Relaxed surfaces of BiZn7O3F13 (P-1)

Miller indices refer to the conventional cell with roughly a = 18.8 Å, b = 5.7 Å, c = 5.2 Å, alpha = 90.1°, beta = 90.3°, gamma = 90.1°. A slab's termination, or an adsorbate's site, needn't be the most stable one. Unless it was free, the lattice is the bulk crystal's, which may come from another functional.

A (4-10) slab (6 Bi, 78 F, 18 O and 42 Zn atoms), relaxed in r2SCAN+rVV10:
144
Lattice="5.1788 0 0 0.2581 29.296 0 0 0 26.541" pbc="T T F"
F 4.787 13.274 7.226
O 2.274 11.678 8.163
F 0.03 0.594 8.397
F 0.154 7.865 8.437
F 2.3 26.178 8.427
F 2.156 4.152 8.532
F 0.247 22.492 8.526
F 2.283 18.783 8.652
Bi 3.875 12.684 8.901
O 4.753 10.669 9.019
F 2.944 6.858 9.059
Zn 3.871 8.867 9.077
O 2.987 14.54 9.138
F 4.735 25.2 9.135
F 3.026 28.888 9.071
Zn 3.724 1.494 9.176
F 4.619 3.254 9.178
F 2.974 21.528 9.228
Zn 3.793 27.084 9.185
Zn 3.675 5.077 9.253
F 4.73 17.8 9.284
Zn 3.935 23.405 9.274
Zn 3.761 19.728 9.368
Zn 3.794 16.176 9.551
O 2.174 9.185 9.907
Bi 1.379 11.042 9.944
F 0.365 27.547 9.917
Zn 1.037 0.06 10.014
F 2.006 1.89 10.002
F 0.26 5.605 10.011
Zn 1.267 7.388 10.035
O 0.396 13.003 10.049
F 2.188 23.877 10.002
F 0.335 20.199 10.073
Zn 1.29 25.695 10.057
Zn 1.131 3.723 10.203
Zn 1.251 22.023 10.165
F 2.013 16.582 10.322
Zn 1.26 18.387 10.319
Zn 1.469 14.538 10.424
O 2.92 12.142 10.836
F 4.576 0.907 10.912
F 4.738 8.337 10.939
F 2.944 26.538 10.939
F 2.812 4.526 10.994
F 4.783 22.878 11.031
F 4.878 15.568 11.096
F 2.962 19.233 11.139
F 2.146 29.084 11.832
O 2.108 7.12 11.914
F 0.367 10.864 11.906
F 0.396 25.458 11.872
F 0.204 3.473 12.012
F 2.147 21.804 11.98
F 0.397 18.175 12.112
F 2.22 14.556 12.226
Zn 3.599 0.673 12.582
Zn 3.759 11.743 12.626
O 2.884 9.963 12.713
F 3.009 24.423 12.749
Zn 3.866 26.305 12.663
F 4.723 28.079 12.696
F 2.803 2.423 12.796
Zn 3.684 4.348 12.758
O 4.578 6.144 12.783
Bi 3.708 8.142 12.806
F 4.747 20.779 12.849
Zn 3.859 22.633 12.764
F 4.755 13.47 12.922
Zn 3.934 15.331 12.914
F 3.041 17.128 12.934
Zn 3.887 18.991 12.898
F 0.15 1.162 13.619
Zn 1.275 24.937 13.643
F 2.121 26.8 13.607
Zn 1.229 28.597 13.627
Bi 1.196 6.49 13.735
F 2.102 12.209 13.745
F 0.416 23.148 13.692
O 2.02 4.669 13.828
O 0.326 8.488 13.758
Zn 1.22 10.283 13.783
F 0.44 15.849 13.845
F 2.154 19.505 13.792
Zn 1.303 21.294 13.777
Zn 1.146 2.888 13.915
Zn 1.296 17.622 13.878
Zn 1.305 13.959 13.96
F 2.685 0.075 14.315
F 4.765 25.753 14.429
F 4.7 11.159 14.529
F 4.537 3.768 14.635
O 2.796 7.512 14.627
F 3.015 22.124 14.561
F 3.017 14.844 14.709
F 4.766 18.47 14.669
F 2.2 24.694 15.402
F 0.285 28.36 15.445
F 2.092 10.106 15.547
F 0.38 21.05 15.51
F 0.166 6.295 15.602
F 0.328 13.725 15.629
F 2.218 17.39 15.602
O 1.984 2.489 15.705
Zn 3.436 0.094 16.117
Zn 3.902 25.541 16.222
F 3.15 27.346 16.219
Zn 3.773 10.909 16.338
Zn 3.912 21.904 16.376
O 4.508 1.628 16.492
Zn 3.637 7.243 16.506
F 4.645 9.026 16.53
F 2.898 12.742 16.539
Zn 3.867 14.572 16.527
Zn 3.873 18.233 16.484
F 2.975 20.05 16.539
F 4.828 23.729 16.468
Bi 3.525 3.589 16.597
O 2.73 5.446 16.634
F 4.798 16.381 16.624
Zn 1.368 27.752 16.99
Zn 1.402 24.2 17.173
Zn 1.229 9.555 17.289
Zn 1.228 20.523 17.267
F 2.188 22.4 17.313
F 0.432 26.128 17.257
O 1.917 0.091 17.403
F 0.285 11.378 17.363
Zn 1.18 13.137 17.365
Zn 1.37 16.844 17.356
F 0.428 18.728 17.407
O 0.152 3.962 17.522
Zn 1.033 5.765 17.464
F 1.96 7.773 17.482
F 2.136 15.039 17.47
Bi 1.029 1.948 17.64
F 2.879 25.145 17.889
F 2.748 10.48 18.009
F 4.916 21.436 18.015
F 4.751 6.767 18.104
F 4.874 14.038 18.144
F 2.862 17.75 18.114
O 2.63 2.954 18.378
F 0.117 1.358 19.315

A (4-10) slab (6 Bi, 78 F, 18 O and 42 Zn atoms), relaxed in r2SCAN+rVV10:
144
Lattice="5.1788 0 0 0.2581 29.296 0 0 0 24.3599" pbc="T T F"
O 2.424 16.031 7.101
F 0.271 12.256 7.33
F 2.216 8.55 7.424
F 0.432 19.734 7.376
F 2.355 23.354 7.441
F 0.38 26.994 7.446
F 2.128 1.341 7.458
F 0.168 4.978 7.473
F 3.049 11.233 7.949
O 4.846 15.042 7.879
O 3.067 18.872 7.918
Zn 3.965 13.218 7.966
Bi 3.93 17.064 8.032
F 4.591 0.357 8.128
F 2.873 4 8.139
F 4.681 7.626 8.126
Zn 3.753 9.434 8.144
F 4.818 22.364 8.113
F 3.089 26.017 8.118
Zn 3.65 2.186 8.226
Zn 3.834 5.828 8.244
Zn 4.044 20.565 8.159
Zn 3.869 24.2 8.214
Zn 4.045 27.846 8.218
O 2.275 13.527 8.809
F 0.334 9.987 8.909
Zn 1.36 11.731 8.944
Bi 1.453 15.362 8.86
O 0.568 17.359 8.931
F 0.208 2.669 8.997
F 2.105 6.301 9.023
Zn 1.42 19.195 9.014
F 2.302 21.079 9.039
F 0.431 24.68 8.973
F 2.308 28.323 8.983
Zn 1.144 0.811 9.097
Zn 1.147 4.442 9.116
Zn 1.215 8.095 9.092
Zn 1.372 22.826 9.086
Zn 1.359 26.46 9.084
F 4.827 12.717 9.833
O 3.023 16.416 9.79
F 2.881 8.938 9.899
F 4.904 20.004 9.924
F 2.792 1.685 9.978
F 4.685 5.318 9.993
F 3.014 23.714 9.968
F 4.893 27.329 9.968
O 2.184 11.51 10.825
F 0.436 15.204 10.784
F 0.246 0.573 10.898
F 2.018 4.218 10.928
F 0.299 7.891 10.931
F 2.223 18.947 10.886
F 0.471 22.582 10.89
F 2.239 26.232 10.895
O 2.953 14.34 11.63
Zn 3.824 16.122 11.629
Zn 3.92 19.757 11.633
Zn 3.728 1.395 11.699
Zn 3.738 5.019 11.709
Zn 3.766 8.748 11.653
O 4.662 10.541 11.69
Bi 3.79 12.529 11.706
F 4.763 17.851 11.704
F 3.071 21.545 11.728
Zn 3.954 23.404 11.683
F 4.827 25.184 11.727
Zn 3.945 27.042 11.685
F 3.095 28.83 11.729
F 4.611 3.178 11.757
F 2.961 6.822 11.762
F 1.991 1.878 12.632
F 2.102 16.601 12.598
F 0.451 20.246 12.603
F 2.225 23.89 12.631
F 0.494 27.536 12.633
Zn 1.109 0.02 12.677
Zn 1.143 3.667 12.726
F 0.3 5.573 12.656
Zn 1.238 7.302 12.731
O 2.11 9.084 12.73
Bi 1.273 10.895 12.654
O 0.401 12.883 12.67
Zn 1.297 14.676 12.707
Zn 1.324 18.405 12.65
Zn 1.335 22.029 12.661
Zn 1.375 25.678 12.675
F 4.763 15.532 13.429
F 3.045 19.206 13.432
F 4.591 0.842 13.469
F 2.84 4.477 13.474
O 2.879 11.913 13.534
F 4.817 22.851 13.462
F 3.082 26.488 13.464
F 4.627 8.22 13.576
F 0.158 3.42 14.436
F 0.378 18.106 14.367
F 2.27 21.739 14.382
F 0.427 25.391 14.392
F 2.306 29.006 14.392
F 0.236 10.707 14.527
F 2.181 14.486 14.461
O 2.04 7.007 14.57
Zn 3.916 18.982 15.244
Zn 3.69 0.598 15.274
F 2.76 2.345 15.321
Zn 3.642 4.229 15.346
Zn 3.848 15.328 15.268
F 2.957 17.122 15.337
Zn 3.918 22.613 15.263
Zn 3.961 26.259 15.275
O 4.494 6.065 15.429
Zn 3.702 11.693 15.416
F 4.854 20.755 15.363
F 3.013 24.397 15.377
F 4.889 28.04 15.387
Bi 3.609 8.062 15.5
F 4.729 13.437 15.451
O 2.787 9.897 15.551
Zn 1.229 17.595 16.116
Zn 1.413 21.238 16.134
Zn 1.275 24.874 16.142
Zn 1.451 28.519 16.146
F 0.244 1.059 16.247
Zn 1.018 2.859 16.201
Zn 1.309 13.99 16.215
F 0.381 15.798 16.234
F 2.19 19.424 16.221
F 0.471 23.066 16.232
F 2.231 26.703 16.242
Bi 1.132 6.36 16.328
O 1.995 4.552 16.442
Zn 1.097 10.206 16.394
F 2.014 12.19 16.411
O 0.216 8.382 16.481
F 2.707 0.07 16.919
F 2.847 14.873 16.935
F 4.894 18.446 16.886
F 2.934 22.083 16.902
F 4.941 25.725 16.914
F 4.63 3.69 16.983
F 4.791 11.168 17.03
O 2.639 7.393 17.259

A (110) slab (4 Bi, 52 F, 12 O and 28 Zn atoms), relaxed in r2SCAN+rVV10:
96
Lattice="5.1788 0 0 -0.1372 19.5413 0 0 0 26.0264" pbc="T T F"
F 0.112 2.701 7.268
O 3.038 0.532 7.574
F 2.639 10.156 7.905
Zn 1.615 1.748 7.965
F 0.569 5.348 8.171
Zn 4.325 4.106 8.267
F 4.864 17.733 8.412
F 2.54 3.414 8.506
F 4.95 8.131 8.571
Zn 1.22 9.285 8.781
F 1.979 12.783 8.787
Zn 3.475 11.606 8.908
F 2.545 15.574 9.113
F 3.246 5.74 9.24
F 0.083 10.843 9.225
Bi 3.785 19.417 9.232
O 0.502 0.973 9.399
Zn 1.133 16.792 9.409
Zn 1.519 4.919 9.812
F 4.438 13.198 9.824
O 2.157 18.308 9.96
F 4.99 3.64 10.099
Zn 4.055 7.312 10.102
F 2.281 8.336 10.113
Zn 0.996 12.322 10.416
O 2.994 1.356 10.515
Zn 3.468 14.737 10.627
F 0.018 15.82 10.637
F 2.685 11.013 10.654
F 0.527 6.356 10.817
O 4.647 18.648 11.078
Bi 1.372 0.232 11.21
F 4.852 8.826 11.303
F 2.208 4.08 11.444
F 1.839 13.818 11.389
Zn 3.834 2.905 11.515
F 3.149 6.746 11.93
Zn 1.392 7.794 11.929
F 2.622 16.229 11.855
F 0.232 11.474 12.048
F 0.385 1.867 12.167
Zn 3.789 10.297 12.178
F 4.406 14.209 12.468
Zn 0.928 15.276 12.509
Zn 3.613 17.785 12.615
F 4.861 4.346 12.763
F 2.119 9.396 12.789
O 2.047 18.971 12.854
O 2.916 2.285 13.172
F 2.843 11.86 13.238
F 0.101 16.91 13.263
Zn 1.35 3.471 13.412
Zn 4.035 5.98 13.517
F 0.556 7.047 13.558
Zn 1.174 10.959 13.849
F 4.577 19.389 13.859
F 4.73 9.782 13.978
Zn 3.571 13.462 14.098
F 1.814 14.51 14.097
F 2.34 5.027 14.171
Zn 1.129 18.351 14.511
F 3.123 7.438 14.638
F 2.755 17.176 14.582
F 0.111 12.43 14.723
Bi 3.728 1.483 14.817
O 0.315 2.608 14.948
F 4.435 14.9 15.21
F 4.945 5.436 15.39
Zn 1.495 6.519 15.399
F 2.278 10.243 15.372
O 2.106 0.359 15.511
Zn 3.966 8.934 15.61
F 2.681 12.92 15.913
Zn 0.907 13.944 15.924
F -0.028 17.616 15.928
O 2.805 2.948 16.067
F 0.524 8.058 16.202
Zn 3.444 16.337 16.214
O 4.598 0.742 16.628
Zn 3.829 4.464 16.617
Bi 1.177 1.839 16.794
F 4.88 10.413 16.802
F 1.716 15.516 16.786
F 2.417 5.682 16.913
Zn 1.487 9.65 17.118
F 2.983 8.473 17.24
Zn 3.742 11.971 17.245
F 0.012 13.125 17.455
F 2.423 17.842 17.52
F 0.099 3.523 17.614
Zn 0.638 17.15 17.759
F 4.393 15.908 17.855
F 2.323 11.1 18.122
Zn 3.348 19.508 18.061
O 2.062 1.182 18.452
F 4.851 18.555 18.758

A (010) slab (4 Bi, 52 F, 12 O and 28 Zn atoms), relaxed in r2SCAN+rVV10:
96
Lattice="5.1788 0 0 -0.0582 18.6361 0 0 0 24.7835" pbc="T T F"
O 2.958 1.358 7.122
F 2.688 15.019 7.248
F 4.938 12.653 7.32
F 4.948 17.418 7.254
F 2.748 5.855 7.436
F 4.991 8.085 7.418
F 2.696 10.427 7.37
F 5.147 3.561 7.463
Zn 1.464 2.38 7.805
Zn 1.232 11.551 7.806
Zn 1.318 16.207 7.844
Zn 1.277 6.964 7.884
Zn 3.797 13.851 8.445
Bi 3.88 0.202 8.475
Zn 3.901 4.672 8.599
Zn 3.837 9.271 8.565
F 0.232 14.979 8.835
O 2.225 17.541 8.831
F 2.145 12.841 8.92
O 0.454 1.174 8.958
F 2.257 3.669 9.049
F 2.201 8.233 9.019
F 0.275 10.356 8.984
F 0.306 5.776 9.069
F 2.854 14.996 10.04
O 4.702 17.551 10.043
F 4.686 12.865 10.115
O 2.955 1.191 10.157
F 2.948 5.794 10.242
F 4.732 8.239 10.215
F 2.914 10.402 10.164
F 4.735 3.63 10.305
Zn 1.179 13.938 10.449
Zn 1.239 9.319 10.532
Bi 1.282 18.557 10.485
Zn 1.26 4.723 10.571
Zn 3.753 16.276 11.266
Zn 3.798 11.648 11.421
Zn 3.756 2.435 11.525
Zn 3.837 7.022 11.5
F 2.083 12.724 11.712
F 0.279 15.235 11.656
F 0.348 1.263 11.834
F 0.361 5.953 11.848
F 2.129 8.101 11.81
F 0.328 10.577 11.754
O 2.142 17.332 11.811
F 2.076 3.527 11.891
F 4.681 12.739 12.935
F 2.965 15.165 12.892
F 4.693 17.43 12.95
O 2.899 1.361 12.972
F 4.713 8.115 13.03
F 2.913 10.591 12.974
F 4.763 3.458 13.127
F 2.959 5.968 13.072
Zn 1.205 11.671 13.284
Zn 1.285 16.257 13.258
Zn 1.244 7.045 13.363
Zn 1.289 2.416 13.517
Zn 3.782 13.97 14.212
Bi 3.759 0.135 14.298
Zn 3.862 4.755 14.335
Zn 3.802 9.374 14.251
F 2.094 12.898 14.542
F 0.307 15.062 14.479
F 2.128 8.29 14.619
F 0.309 10.454 14.568
O 2.086 17.502 14.626
O 0.34 1.141 14.741
F 2.188 3.697 14.744
F 0.356 5.827 14.668
F 4.736 12.916 15.714
F 2.785 15.024 15.734
F 4.767 8.337 15.799
F 2.84 10.459 15.765
O 4.588 17.519 15.825
F 4.81 3.713 15.948
F 2.897 5.852 15.863
O 2.816 1.151 15.953
Zn 1.205 9.421 16.218
Zn 1.14 14.021 16.185
Zn 1.245 4.841 16.338
Bi 1.161 18.491 16.309
Zn 3.723 2.486 16.94
Zn 3.764 11.728 16.899
Zn 3.809 7.142 16.977
Zn 3.578 16.312 16.978
F 2.294 12.837 17.348
F 5.073 15.131 17.32
F 2.345 8.266 17.414
F 0.05 10.608 17.366
F 0.093 1.274 17.53
F 2.353 3.674 17.536
F 0.103 6.04 17.463
O 2.084 17.334 17.662

A (210) slab (6 Bi, 78 F, 18 O and 42 Zn atoms), relaxed in r2SCAN+rVV10:
144
Lattice="5.1788 0 0 -0.2163 21.9394 0 0 0 31.4022" pbc="T T F"
F 0.139 1.817 7.228
F 0.508 4.644 7.386
Zn 4.319 3.413 7.809
Zn 1.652 1.079 8.148
O 2.871 21.759 8.076
F 2.525 2.863 8.192
F 3.213 5.313 8.39
F 2.317 8.072 8.683
Zn 1.467 4.653 9.083
Zn 3.852 7.015 9.096
F 4.842 19.697 9.501
F 0.43 6.301 9.645
F 4.758 8.767 9.643
O 0.543 0.7 9.729
F 4.972 3.474 9.698
Bi 3.753 21.533 9.849
F 0.214 11.504 9.859
Zn 3.887 10.433 10.294
Zn 1.313 8.005 10.404
O 3.024 1.36 10.688
F 2.548 17.77 10.721
Zn 1.137 19.023 10.682
F 2.901 12.203 10.8
O 2.122 20.65 10.823
F 2.16 4.215 10.876
F 2.976 6.89 10.916
F 2.165 9.742 10.894
F 2.057 14.92 11.06
Zn 3.825 3.128 11.266
Zn 3.612 13.907 11.492
Zn 1.179 11.488 11.589
Bi 1.419 0.447 11.672
O 4.612 21.276 11.837
F 4.524 15.676 11.965
F 0.393 2.269 12.149
F 4.796 4.842 12.112
F 4.728 10.346 12.122
F 0.168 13.172 12.076
F 0.02 18.423 12.129
F 0.393 7.631 12.188
Zn 3.495 17.338 12.395
Zn 3.887 6.564 12.621
Zn 1.069 14.906 12.769
Zn 1.325 4.114 12.899
O 2.926 2.936 13.023
F 2.633 19.105 13.181
F 2.951 8.313 13.327
F 2.755 13.792 13.307
F 1.854 16.639 13.322
F 2.134 5.855 13.362
F 2.036 11.082 13.374
O 2.244 0.077 13.453
Zn 3.613 20.813 13.545
Zn 3.755 10.056 13.801
Zn 1.221 7.582 14.082
Zn 0.949 18.344 14.051
F 4.428 17.316 14.319
F 4.773 0.747 14.377
F 0.125 20.129 14.411
F 4.685 6.504 14.495
F 4.622 11.768 14.548
F 0.204 14.539 14.546
O 0.368 3.673 14.624
F 0.3 9.266 14.6
Bi 3.778 2.606 14.814
Zn 3.71 13.48 15.008
Zn 1.138 21.833 15.234
Zn 1.172 10.989 15.284
F 2.807 20.724 15.537
F 2.892 9.943 15.643
O 2.161 1.67 15.742
O 2.86 4.344 15.661
F 2.81 15.236 15.651
F 1.994 12.717 15.751
F 1.912 18.01 15.759
F 1.997 7.229 15.865
Zn 3.632 16.963 16.118
Zn 3.666 6.12 16.169
Zn 1.094 14.473 16.394
Bi 1.243 3.407 16.588
O 4.653 2.341 16.778
F 4.504 18.686 16.802
F 4.601 13.414 16.856
F 0.183 16.185 16.854
F 0.12 21.449 16.907
F 0.248 5.266 17.025
F 4.68 7.824 16.992
F 0.376 10.637 17.083
Zn 3.583 20.371 17.321
Zn 3.855 9.609 17.351
Zn 1.049 17.896 17.601
O 2.777 5.937 17.949
Zn 1.191 7.14 17.857
F 2.887 0.158 18.04
F 2.768 16.871 18.029
F 2.95 11.314 18.08
F 2.049 14.161 18.095
F 1.853 19.64 18.075
F 2.171 8.848 18.221
O 2.094 3.078 18.379
Zn 3.695 1.9 18.503
Zn 3.735 13.047 18.633
Zn 0.917 21.388 18.781
Zn 1.309 10.614 19.008
F 4.412 20.322 19.214
F 0.225 1.172 19.29
F 4.628 3.745 19.254
F 4.784 9.53 19.273
F 4.637 14.781 19.326
F 0.076 17.607 19.28
F 0.281 12.277 19.437
O 0.193 6.677 19.565
Bi 3.602 5.566 19.73
Zn 3.625 16.465 19.813
Zn 1.192 14.046 19.911
Zn 1.195 2.886 20.136
F 2.748 13.032 20.342
F 2.86 1.799 20.526
F 2.64 18.211 20.508
F 1.828 21.063 20.486
O 2.682 7.302 20.579
F 1.903 15.75 20.602
O 1.996 4.653 20.714
Zn 3.668 8.93 20.72
F 2.256 10.183 20.681
Zn 3.492 19.948 20.998
Zn 0.917 17.519 21.108
F 4.59 16.449 21.543
Bi 1.051 6.419 21.553
F 0.049 2.54 21.705
O 4.478 5.313 21.673
F 0.046 19.185 21.759
F 4.374 21.652 21.757
F -0.038 8.256 21.901
Zn 3.554 1.36 22.319
Zn 0.953 20.938 22.307
F 2.488 19.881 22.72
F 1.807 0.701 23.012
F 2.496 3.15 23.211
Zn 3.369 4.934 23.254
O 1.934 6.194 23.327
Zn 0.702 2.6 23.593
F 4.513 1.37 24.016
F 4.882 4.196 24.174

A (-411) slab (8 Bi, 104 F, 24 O and 56 Zn atoms), relaxed in r2SCAN+rVV10:
192
Lattice="7.7527 0 0 1.2816 24.0109 0 0 0 25.9485" pbc="T T F"
O 6.411 6.374 7.203
F 2.97 12.448 7.34
F 2.417 0.405 7.441
O 0.308 3.9 7.527
F 7.215 18.469 7.455
F 3.962 9.891 7.618
F 3.515 6.96 7.737
F 8.264 15.933 7.713
F 4.783 21.881 7.731
F 7.694 13.118 7.823
F 7.241 1.207 7.868
F 4.19 19.073 7.884
Bi 0.456 5.763 8.163
O 0.923 7.74 8.24
Zn 6.486 2.911 8.284
O 4.81 4.028 8.254
Zn 2.595 8.775 8.283
F 1.061 10.286 8.27
Zn 4.504 11.69 8.279
Zn 6.866 14.777 8.329
F 5.37 16.223 8.332
F 1.875 22.19 8.337
Zn 0.996 17.69 8.391
Zn 3.376 20.746 8.363
Zn 5.25 23.637 8.387
F 5.053 13.694 8.484
F 4.6 1.475 8.609
Zn 1.494 12.281 8.593
F 1.573 19.659 8.555
Zn 0.956 0.215 8.669
Bi 5.119 6.004 8.725
Zn 7.254 9.136 8.738
Zn 5.742 18.248 8.685
Zn 3.76 15.164 8.936
Zn 3.339 2.966 8.963
F 6.195 10.918 9.011
Zn 8.015 21.115 8.964
F 2.705 16.908 9.141
F 2.286 4.956 9.172
F 6.995 22.858 9.152
O 5.71 8.101 9.295
F 2.153 14.166 9.417
F 1.69 2.13 9.484
F 6.406 20.142 9.478
O 6.938 5.505 9.776
F 3.177 11.674 9.779
F 7.434 17.601 9.908
F 3.93 23.564 9.908
O 2.935 8.828 10.218
F 6.657 2.726 10.297
F 7.162 14.795 10.285
F 3.656 20.765 10.326
F 0.045 0.249 10.527
F 8.294 12.295 10.504
O 4.263 6.272 10.597
F 4.814 18.289 10.556
F 7.797 9.407 10.751
F 4.262 15.489 10.843
F 3.754 3.444 10.897
F 8.538 21.451 10.866
Bi 4.793 8.307 11.131
Zn 0.638 2.087 11.226
O 1.251 6.582 11.232
Zn 6.758 11.303 11.18
Zn 1.188 14.176 11.195
Zn 3.261 17.234 11.189
Zn 5.407 20.152 11.247
Zn 7.522 23.197 11.173
F 4.882 0.672 11.349
Zn 2.719 5.192 11.274
F 5.371 12.807 11.293
F 1.898 18.713 11.324
F 1.057 3.994 11.618
O 5.163 10.23 11.581
F 1.554 16.112 11.567
F 5.811 22.086 11.591
Zn 7.413 5.484 11.712
Zn 3.697 11.613 11.661
Zn 5.327 2.562 11.79
Bi 1.682 8.441 11.832
Zn 5.834 14.67 11.794
Zn 7.922 17.605 11.794
Zn 2.337 20.597 11.823
Zn 4.434 23.574 11.788
F 2.172 1.315 12.224
F 6.416 7.366 12.187
F 2.715 13.343 12.19
F 6.949 19.365 12.213
O 2.175 10.503 12.308
F 5.865 4.49 12.414
F 6.341 16.548 12.413
F 2.864 22.513 12.406
F 7.585 14.063 12.711
F 7.048 1.972 12.782
O 3.51 7.913 12.757
F 4.068 20.006 12.796
F 3.08 5.136 13.238
O 7.155 11.286 13.191
F 3.617 17.227 13.167
F 7.879 23.204 13.153
F 4.325 2.651 13.535
F 4.8 14.709 13.534
F 1.33 20.697 13.542
O 0.738 8.696 13.64
F 8.494 17.884 13.725
F 4.997 23.845 13.735
F 7.95 5.856 13.758
F 4.249 11.833 13.762
Bi 1.231 10.758 14.117
Zn 1.857 22.613 14.125
Zn 2.743 1.594 14.154
Zn 4.832 4.529 14.155
Zn 3.252 13.715 14.237
Zn 5.338 16.638 14.158
Zn 7.513 19.636 14.161
Zn 6.968 7.586 14.287
F 1.855 15.205 14.33
F 1.358 3.087 14.381
O 5.502 8.97 14.367
F 6.136 21.124 14.357
F 1.014 0.487 14.624
F 5.783 18.527 14.6
F 5.294 6.392 14.655
O 1.662 12.617 14.717
Zn 7.946 14.007 14.675
Zn 2.275 17.112 14.722
Zn 6.54 23.058 14.702
Zn 7.404 1.965 14.76
Zn 1.724 5.023 14.753
Zn 3.908 7.896 14.768
Bi 5.872 10.892 14.818
Zn 4.425 20.013 14.775
F 6.404 3.711 15.106
F 6.911 15.755 15.052
F 3.408 21.759 15.083
F 2.868 9.792 15.197
F 5.851 0.91 15.393
F 2.371 6.904 15.444
O 6.402 12.927 15.352
F 2.868 18.951 15.422
F 8.29 22.445 15.622
F 3.504 4.405 15.663
O 7.73 10.371 15.73
F 4.008 16.473 15.651
F 3.231 1.598 16.04
F 8.017 19.646 16.041
F 7.489 7.525 16.17
O 3.727 13.694 16.172
F 0.76 5.033 16.532
F 1.222 17.069 16.464
F 5.541 23.068 16.471
O 4.956 11.098 16.654
F 0.208 2.291 16.807
F 8.379 14.243 16.776
F 4.952 20.352 16.796
F 4.471 8.281 16.938
Zn 6.905 4.035 17.012
Zn 7.326 16.233 16.985
Zn 3.931 22.095 16.984
Zn 3.411 10.063 17.21
Bi 5.547 13.195 17.224
Zn 4.923 0.951 17.263
F 6.065 17.724 17.339
Zn 1.956 18.984 17.28
Zn 1.419 6.918 17.355
F 2.622 23.551 17.393
F 5.613 5.505 17.464
Zn 1.916 1.509 17.557
F 5.296 2.976 17.616
Zn 3.799 4.422 17.619
Zn 6.696 19.573 17.562
F 2.319 21.02 17.611
Zn 8.571 22.464 17.585
Zn 6.161 7.509 17.67
F 1.851 8.913 17.679
Zn 8.07 10.424 17.665
O 1.989 11.459 17.709
O 5.855 15.171 17.695
Zn 4.18 16.288 17.664
Bi 2.457 13.436 17.785
F 6.476 0.126 18.064
F 2.971 6.081 18.125
F 3.424 17.992 18.08
F 2.402 3.266 18.235
F 7.15 12.239 18.211
F 7.163 21.329 18.217
F 6.703 9.308 18.331
O 2.604 15.3 18.421
F 3.45 0.73 18.493
F 8.248 18.794 18.507
F 7.695 6.751 18.608
O 4.254 12.825 18.746

A (2-10) slab (6 Bi, 78 F, 18 O and 42 Zn atoms), relaxed in r2SCAN+rVV10:
144
Lattice="5.1788 0 0 0.1 21.7473 0 0 0 31.4812" pbc="T T F"
F 2.406 6.196 7.32
F 1.955 3.351 7.505
Zn 3.34 4.578 7.882
F 4.791 19.388 8.031
F 5.139 5.134 8.307
F 4.433 2.633 8.425
Zn 0.959 6.861 8.352
F 4.712 8.057 8.431
Zn 3.603 1.139 9.199
Zn 0.952 3.456 9.21
O 2.949 21.195 9.387
O 2.285 18.183 9.462
F 2.623 10.03 9.647
F 2.647 4.582 9.742
F 1.804 1.771 9.772
Bi 3.877 19.391 9.809
F 2.069 7.283 9.879
Zn 3.719 8.471 10.098
O 4.775 17.529 10.599
Zn 1.431 21.656 10.604
Zn 1.262 10.764 10.731
F 4.66 6.627 10.806
F 4.92 11.843 10.807
O 0.39 20.076 10.787
F 4.706 1.104 10.858
F 0.205 3.901 10.975
F 0.24 9.089 10.967
F 0.25 14.716 11.055
Zn 3.932 15.848 11.284
Zn 3.721 4.983 11.401
Bi 1.392 18.195 11.358
Zn 1.153 7.432 11.732
O 2.931 19.541 11.808
F 3.03 13.969 11.919
F 2.883 8.499 12.02
O 2.245 16.468 11.973
F 2.879 3.225 12.112
F 2.023 5.72 12.196
F 2.079 0.535 12.287
F 2.271 11.257 12.292
Zn 3.989 12.352 12.475
Zn 3.797 1.521 12.627
Zn 1.379 14.817 12.708
Zn 1.17 3.998 12.899
F 4.649 5.07 13.224
F 4.81 16.028 13.206
F 4.829 10.613 13.313
F 0.466 13.134 13.349
F 0.41 18.715 13.258
F 4.745 21.534 13.32
F 0.301 2.304 13.384
F 0.282 7.816 13.442
Zn 3.786 19.792 13.601
Zn 3.796 8.97 13.739
Zn 1.166 0.571 14.159
Zn 1.287 11.476 14.213
F 3.043 12.416 14.401
O 2.932 18.182 14.373
F 2.879 1.664 14.463
F 2.911 7.197 14.488
O 2.201 15.213 14.544
F 2.069 4.407 14.637
F 2.101 9.683 14.564
F 2.13 20.624 14.55
Zn 3.774 5.484 14.979
Bi 3.787 16.491 15.019
Zn 1.208 7.96 15.283
Zn 1.288 18.846 15.293
F 4.684 9.015 15.612
F 4.749 19.926 15.554
F 4.646 3.761 15.723
O 4.664 14.609 15.68
F 0.316 6.239 15.758
O 0.398 17.138 15.801
F 0.279 0.985 15.869
F 0.313 11.821 15.927
Zn 3.754 2.04 16.199
Zn 3.774 12.901 16.188
Zn 1.189 4.516 16.502
Bi 1.275 15.256 16.462
F 2.894 5.593 16.844
F 2.861 0.317 16.917
F 2.933 11.123 16.931
O 2.862 16.535 16.937
F 2.051 2.803 16.993
F 2.084 8.336 17.018
O 2.13 13.565 17.108
F 2.02 19.332 17.08
Zn 3.797 9.429 17.322
Zn 3.775 20.271 17.268
Zn 1.166 1.029 17.742
Zn 1.277 11.955 17.88
F 4.681 2.184 18.039
F 4.662 7.696 18.097
F 4.596 18.614 18.133
F 0.318 10.214 18.162
F 4.653 13.032 18.223
F 0.234 21.135 18.168
F 0.314 4.93 18.257
F 0.253 15.719 18.275
Zn 3.793 6.002 18.583
Zn 3.684 16.93 18.773
Zn 1.165 8.479 18.855
Zn 1.073 19.395 19.006
F 2.884 9.465 19.194
F 2.791 20.49 19.189
F 2.939 4.28 19.285
F 2.084 6.775 19.369
F 2.08 1.5 19.462
O 2.818 15.279 19.508
F 2.032 17.779 19.563
Zn 3.81 2.568 19.749
O 2.132 12.206 19.673
Zn 1.241 5.017 20.08
Bi 3.671 13.552 20.124
Zn 1.131 15.899 20.197
F 4.812 17.031 20.426
F 4.722 0.911 20.514
F 4.758 6.099 20.506
F 0.256 8.896 20.623
F 0.302 3.373 20.676
O 4.673 11.671 20.694
F 0.142 19.905 20.675
Zn 3.801 20.984 20.751
Zn 3.631 10.091 20.877
O 0.287 14.218 20.882
Zn 1.244 1.529 21.383
F 2.893 2.716 21.602
F 2.316 5.418 21.739
F 3.158 8.229 21.709
Bi 1.185 12.357 21.673
F 2.439 21.718 21.834
O 2.778 13.565 22.019
O 2.114 10.552 22.095
Zn 4.01 6.544 22.271
Zn 1.359 8.861 22.282
F 0.25 1.943 23.05
Zn 4.004 3.139 23.129
F 0.529 7.367 23.056
F 5.002 4.866 23.175
F 0.271 12.359 23.45
Zn 1.622 5.422 23.599
F 3.007 6.649 23.977
F 2.557 3.804 24.161
